Relaxed point defects in ZnTiO3 (R-3)

Each is one defect in a periodic cell, named by the atoms that it adds and removes. Nearby atoms may have rearranged, and its site needn't be the most stable one. Unless it was free, the lattice is the bulk crystal's, which may come from another functional.

Na in place of one Zn atom (NaO114Ti38Zn37, charge -1), relaxed in r2SCAN:
190
Lattice="7.6066 10.2472 4.6247 12.6776 -1.4639 -4.6247 -5.0711 11.7111 -4.6247" pbc="T T T"
O 8.526 8.474 -8.164
O 5.61 10.335 -8.164
O 8.681 11.93 -8.165
Na 7.606 10.247 -7.309
Zn 7.611 7.346 -6.563
Zn 5.091 11.692 -6.564
Zn 10.116 11.702 -6.564
O 9.288 4.554 -5.719
O 6.625 5.78 -5.717
O 11.693 5.775 -5.717
O 4.369 7.244 -5.709
O 9.444 7.247 -5.708
O 1.69 8.943 -5.717
O 11.825 8.945 -5.71
O 4.088 10.155 -5.708
O 1.835 11.636 -5.719
O 11.965 11.631 -5.717
O 4.228 13.329 -5.717
O 9.285 13.339 -5.708
O 11.695 14.55 -5.72
O 6.623 14.551 -5.71
O 9.435 16.022 -5.717
O 6.756 8.904 -5.634
O 9.194 10.182 -5.634
O 6.868 11.655 -5.634
Ti 7.604 4.401 -4.904
Ti 12.677 4.393 -4.907
Ti 0.001 8.782 -4.906
Ti 5.077 8.782 -4.88
Ti 10.139 8.789 -4.88
Ti 2.545 13.171 -4.904
Ti 7.602 13.17 -4.881
Ti 12.669 13.168 -4.904
Ti 10.14 17.566 -4.907
Ti 12.684 1.469 -4.344
Ti 5.07 5.857 -4.34
Ti 10.14 5.86 -4.338
Ti -2.535 10.237 -4.343
Ti 2.539 10.246 -4.339
Ti 7.606 10.247 -4.338
Ti 12.676 10.245 -4.34
Ti 5.073 14.638 -4.34
Ti 10.139 14.635 -4.339
Ti 12.669 19.033 -4.344
O 8.554 0.103 -3.522
O 10.999 1.292 -3.516
O 8.307 3.01 -3.523
O 13.377 3.025 -3.53
O 6.053 4.479 -3.523
O 11.122 4.475 -3.527
O 3.385 5.688 -3.52
O 8.456 5.697 -3.52
O 13.53 5.7 -3.527
O 0.706 7.39 -3.527
O 5.756 7.381 -3.494
O 10.844 7.385 -3.506
O -1.534 8.86 -3.529
O 3.509 8.873 -3.506
O 8.595 8.872 -3.492
O 13.665 8.871 -3.52
O 0.849 10.088 -3.527
O 5.921 10.078 -3.491
O 11.012 10.077 -3.495
O -1.846 11.786 -3.517
O 3.241 11.786 -3.52
O 8.302 11.791 -3.492
O 13.378 11.785 -3.523
O 0.988 13.259 -3.523
O 6.05 13.282 -3.494
O 11.121 13.258 -3.52
O -1.653 14.498 -3.523
O 3.388 14.476 -3.523
O 8.465 14.482 -3.506
O 13.523 14.472 -3.523
O 15.917 16.139 -3.523
O 5.768 16.182 -3.52
O 10.847 16.178 -3.527
O 8.582 17.65 -3.527
O 13.665 17.663 -3.515
O 10.975 18.856 -3.529
Zn 5.07 2.93 -2.681
Zn 10.147 2.917 -2.687
Zn 15.209 2.923 -2.683
Zn -2.539 7.324 -2.683
Zn 2.534 7.317 -2.684
Zn 7.603 7.324 -2.685
Zn 12.679 7.32 -2.684
Zn -0.012 11.712 -2.687
Zn 5.076 11.711 -2.685
Zn 10.139 11.706 -2.685
Zn 15.21 11.709 -2.681
Zn 2.537 16.101 -2.681
Zn 7.604 16.104 -2.685
Zn 12.683 16.112 -2.687
Zn 10.147 20.494 -2.683
Zn 5.071 0.008 -1.927
Zn 2.543 4.4 -1.938
Zn 7.612 4.395 -1.934
Zn 12.674 4.386 -1.938
Zn -0.003 8.788 -1.937
Zn 5.071 8.785 -1.923
Zn 10.14 8.782 -1.924
Zn 15.201 8.785 -1.938
Zn 2.536 13.168 -1.934
Zn 7.608 13.173 -1.924
Zn 12.671 13.177 -1.934
Zn 17.74 13.171 -1.927
Zn 0.007 17.561 -1.927
Zn 5.074 17.555 -1.938
Zn 10.147 17.566 -1.938
O 4.227 1.637 -1.091
O 1.553 2.85 -1.136
O 6.64 2.84 -1.098
O -0.703 4.326 -1.106
O 4.379 4.324 -1.101
O 9.445 4.318 -1.098
O 1.683 6.023 -1.101
O 6.756 6.02 -1.092
O 11.825 6.014 -1.097
O 16.888 6.011 -1.107
O 4.089 7.233 -1.091
O 9.158 7.233 -1.088
O 14.225 7.229 -1.101
O 1.831 8.71 -1.097
O 6.905 8.709 -1.085
O 11.975 8.708 -1.091
O 17.038 8.703 -1.135
O 4.22 10.409 -1.088
O 9.288 10.408 -1.085
O 14.349 10.413 -1.101
O 1.552 11.619 -1.098
O 6.625 11.622 -1.085
O 11.691 11.623 -1.092
O 16.752 11.626 -1.092
O 4.371 13.096 -1.092
O 9.44 13.098 -1.088
O 14.503 13.113 -1.098
O 1.675 14.787 -1.098
O 6.754 14.799 -1.091
O 11.821 14.803 -1.098
O 4.09 16.003 -1.101
O 9.163 16.016 -1.097
O 1.839 17.477 -1.091
O 6.91 17.488 -1.101
O 4.226 19.187 -1.135
O 6.632 20.403 -1.107
Ti 2.524 1.486 -0.275
Ti 5.072 5.856 -0.272
Ti 10.143 5.855 -0.278
Ti 2.534 10.245 -0.278
Ti 7.606 10.247 -0.267
Ti 12.675 10.248 -0.272
Ti 17.733 10.226 -0.275
Ti 5.071 14.636 -0.272
Ti 10.141 14.639 -0.278
Ti 2.56 19.028 -0.274
Ti 5.082 2.926 0.282
Ti 2.536 7.317 0.282
Ti 7.608 7.32 0.287
Ti 12.678 7.32 0.283
Ti 5.07 11.709 0.287
Ti 10.14 11.712 0.287
Ti 15.208 11.721 0.282
Ti 2.529 16.093 0.282
Ti 7.604 16.102 0.283
O 5.781 4.473 1.099
O 3.517 5.941 1.102
O 8.587 5.94 1.099
O 5.926 7.161 1.109
O 10.995 7.157 1.096
O 3.236 8.856 1.096
O 8.305 8.858 1.109
O 13.379 8.858 1.102
O 6.054 10.335 1.109
O 11.119 10.335 1.109
O 8.459 11.547 1.109
O 3.385 11.551 1.099
O 13.519 11.554 1.099
O 5.773 13.245 1.109
O 10.846 13.25 1.099
O 3.518 14.714 1.099
O 8.587 14.727 1.096
O 5.922 15.941 1.102
Zn 5.068 8.783 1.944
Zn 10.142 8.781 1.944
Zn 7.608 13.176 1.944
Zn 7.605 10.247 2.701
O 6.632 8.695 3.546
O 9.436 10.178 3.545
O 6.75 11.865 3.546

Na in place of one Zn atom (NaO114Ti38Zn37, charge +1), relaxed in r2SCAN:
190
Lattice="7.6066 10.2472 4.6247 12.6776 -1.4639 -4.6247 -5.0711 11.7111 -4.6247" pbc="T T T"
O 8.515 8.434 -8.202
O 8.739 12.007 -8.157
O 5.8 9.698 -7.405
Na 7.819 10.313 -7.393
Zn 7.598 7.264 -6.687
Zn 5.09 11.696 -6.478
Zn 10.138 11.733 -6.548
O 6.394 9.026 -6.215
O 9.275 4.562 -5.738
O 6.624 5.774 -5.737
O 11.676 5.778 -5.728
O 4.302 7.232 -5.703
O 9.383 7.247 -5.731
O 11.793 8.938 -5.709
O 1.658 8.955 -5.715
O 3.996 10.196 -5.672
O 11.961 11.615 -5.72
O 1.806 11.652 -5.71
O 4.215 13.34 -5.72
O 9.282 13.35 -5.709
O 11.694 14.537 -5.713
O 6.605 14.57 -5.748
O 9.43 16.017 -5.733
O 9.159 10.202 -5.642
O 6.902 11.685 -5.64
Ti 7.605 4.397 -4.909
Ti 12.67 4.401 -4.916
Ti -0.021 8.767 -4.909
Ti 10.094 8.77 -4.897
Ti 12.673 13.149 -4.903
Ti 2.526 13.198 -4.902
Ti 7.591 13.25 -4.894
Ti 10.1 17.545 -4.897
Ti 4.887 8.773 -4.831
Ti 12.722 1.482 -4.367
Ti 5.066 5.845 -4.36
Ti 10.127 5.847 -4.353
Ti -2.533 10.235 -4.363
Ti 12.649 10.213 -4.336
Ti 2.459 10.304 -4.335
Ti 7.645 10.384 -4.335
Ti 10.147 14.619 -4.346
Ti 5.048 14.652 -4.341
Ti 12.667 18.851 -4.318
O 5.788 7.43 -3.605
O 8.512 8.866 -3.586
O 5.919 10.064 -3.606
O 15.941 16.108 -3.571
O 13.649 17.468 -3.589
O 8.646 0.081 -3.534
O 11.012 1.172 -3.498
O 8.326 2.99 -3.535
O 13.366 3.041 -3.534
O 6.053 4.481 -3.533
O 11.102 4.464 -3.541
O 3.398 5.692 -3.521
O 8.445 5.682 -3.528
O 13.519 5.706 -3.535
O 0.695 7.389 -3.527
O 10.81 7.389 -3.527
O -1.546 8.856 -3.54
O 3.459 8.876 -3.519
O 13.656 8.863 -3.515
O 0.804 10.098 -3.509
O 10.976 10.06 -3.494
O -1.873 11.785 -3.517
O 3.225 11.796 -3.508
O 8.318 11.814 -3.454
O 13.358 11.757 -3.52
O 0.981 13.264 -3.528
O 6.043 13.287 -3.517
O 11.124 13.252 -3.517
O 13.538 14.424 -3.522
O -1.636 14.511 -3.524
O 3.378 14.48 -3.527
O 8.453 14.48 -3.52
O 5.769 16.186 -3.536
O 10.816 16.158 -3.522
O 8.573 17.641 -3.538
O 10.964 18.825 -3.521
Zn 5.068 2.939 -2.677
Zn 10.154 2.889 -2.693
Zn 15.206 2.929 -2.696
Zn -2.53 7.327 -2.706
Zn 2.512 7.303 -2.667
Zn 7.6 7.328 -2.702
Zn 12.665 7.326 -2.698
Zn -0.038 11.731 -2.676
Zn 5.076 11.699 -2.7
Zn 10.179 11.704 -2.656
Zn 15.188 11.695 -2.715
Zn 12.634 16.017 -2.682
Zn 2.536 16.105 -2.699
Zn 7.595 16.093 -2.69
Zn 10.156 20.489 -2.693
Zn 12.671 4.409 -1.959
Zn 17.766 13.23 -1.991
Zn 5.081 17.531 -1.963
Zn 5.05 -0.005 -1.925
Zn 2.545 4.404 -1.937
Zn 7.615 4.408 -1.94
Zn -0.011 8.797 -1.929
Zn 5.083 8.793 -1.912
Zn 10.139 8.782 -1.939
Zn 15.273 8.769 -1.887
Zn 2.53 13.149 -1.932
Zn 7.606 13.174 -1.906
Zn 12.686 13.152 -1.93
Zn 0.009 17.533 -1.942
Zn 10.099 17.565 -1.938
O 16.768 11.674 -1.155
O 4.238 19.173 -1.181
O 4.231 1.644 -1.101
O 1.548 2.851 -1.147
O 6.641 2.856 -1.11
O -0.712 4.321 -1.105
O 4.378 4.33 -1.107
O 9.439 4.32 -1.103
O 1.682 6.026 -1.1
O 6.745 6.04 -1.12
O 11.828 6.028 -1.117
O 16.902 5.98 -1.069
O 4.087 7.246 -1.103
O 9.157 7.241 -1.114
O 14.244 7.232 -1.099
O 1.831 8.713 -1.078
O 6.906 8.715 -1.104
O 11.984 8.707 -1.1
O 4.214 10.403 -1.093
O 9.295 10.4 -1.09
O 14.386 10.397 -1.076
O 1.545 11.609 -1.081
O 6.617 11.605 -1.102
O 11.706 11.613 -1.085
O 4.366 13.076 -1.093
O 9.448 13.092 -1.087
O 14.514 13.079 -1.078
O 1.671 14.762 -1.105
O 6.759 14.791 -1.1
O 11.833 14.792 -1.098
O 4.096 15.977 -1.125
O 9.156 16.002 -1.098
O 1.855 17.439 -1.139
O 6.908 17.474 -1.111
O 6.615 20.396 -1.111
O 17.14 8.705 -0.9
Ti 2.544 1.484 -0.285
Ti 5.07 5.865 -0.285
Ti 10.14 5.863 -0.302
Ti 2.526 10.248 -0.258
Ti 7.614 10.243 -0.273
Ti 12.683 10.228 -0.277
Ti 17.709 10.393 -0.328
Ti 5.071 14.619 -0.295
Ti 10.137 14.633 -0.274
Ti 2.596 18.978 -0.329
Ti 5.083 2.94 0.279
Ti 2.535 7.329 0.296
Ti 7.605 7.318 0.271
Ti 12.672 7.323 0.274
Ti 5.074 11.698 0.284
Ti 10.147 11.706 0.294
Ti 15.18 11.718 0.303
Ti 2.528 16.055 0.255
Ti 7.608 16.098 0.276
O 5.782 4.485 1.087
O 3.518 5.95 1.099
O 8.59 5.941 1.069
O 5.93 7.16 1.104
O 10.998 7.156 1.079
O 3.249 8.854 1.142
O 8.297 8.857 1.102
O 13.389 8.855 1.099
O 6.053 10.328 1.123
O 11.134 10.325 1.106
O 3.402 11.518 1.143
O 8.462 11.542 1.1
O 13.534 11.547 1.12
O 5.79 13.23 1.095
O 10.85 13.246 1.098
O 3.521 14.691 1.082
O 8.597 14.728 1.095
O 5.92 15.93 1.09
Zn 10.138 8.772 1.922
Zn 7.619 13.171 1.929
Zn 5.095 8.773 1.956
Zn 7.601 10.233 2.698
O 9.427 10.184 3.547
O 6.63 8.691 3.596
O 6.772 11.84 3.579
